Relaxed structures from a DFT study of the gas-phase reaction CoCp2 + SiH(NH2)3 → CoHCp + Si(NH2)3(cyclo[CHCHCHCHCH]); second reactant: a molecular model of a hydride on nitride, surface modeled: silicon nitride

They can include metastable forms and fragments. Learned potentials proposed many of the starting structures.

A free molecule (5 C, 11 H, 3 N and 1 Si atoms, singlet), relaxed in ωB97X-D3(BJ):
20
pbc="F F F"
N 2.366 -0.604 -0.172
H 3.051 -1.274 0.145
H 2.483 -0.4 -1.152
Si 0.799 -0.617 0.54
N -0.342 -1.822 0.117
H -1.089 -1.584 -0.518
H -0.085 -2.794 0.057
N 1.122 -0.818 2.211
H 1.835 -0.285 2.682
H 0.39 -1.123 2.832
C 0.012 1.044 0.039
H 0.681 1.797 0.488
C -1.403 1.08 0.501
H -1.705 1.08 1.55
C -2.226 1.037 -0.579
H -3.317 0.999 -0.556
C -1.413 1.044 -1.795
H -1.808 1.019 -2.813
C -0.101 1.093 -1.447
H 0.75 1.13 -2.13

The products' complex (10 C, 1 Co, 17 H, 3 N and 1 Si atoms, doublet), relaxed in ωB97X-D3(BJ):
32
pbc="F F F"
Co -0.801 -0.843 1.55
C -1.564 -2.244 0.114
H -1.587 -2.09 -0.965
C -2.552 -1.827 1.043
H -3.479 -1.308 0.805
C -2.134 -2.233 2.36
H -2.689 -2.068 3.283
C -0.879 -2.877 2.237
H -0.284 -3.287 3.053
C -0.506 -2.845 0.859
H 0.416 -3.252 0.441
C -0.037 0.824 -1.273
H -1.016 0.504 -0.88
C -0.053 1.907 -2.294
H -0.592 2.85 -2.178
C 0.744 1.55 -3.334
H 0.963 2.156 -4.216
C 1.269 0.207 -3.09
H 1.934 -0.338 -3.765
C 0.785 -0.248 -1.905
H 0.973 -1.223 -1.451
N 0.974 0.028 1.355
H 1.668 -0.652 1.062
H 1.231 0.346 2.287
Si 0.887 1.433 0.258
H -1.468 0.455 1.927
N 2.427 1.963 -0.239
H 2.725 1.858 -1.196
H 2.984 2.614 0.288
N 0.162 2.639 1.221
H 0.185 3.602 0.925
H -0.686 2.399 1.717
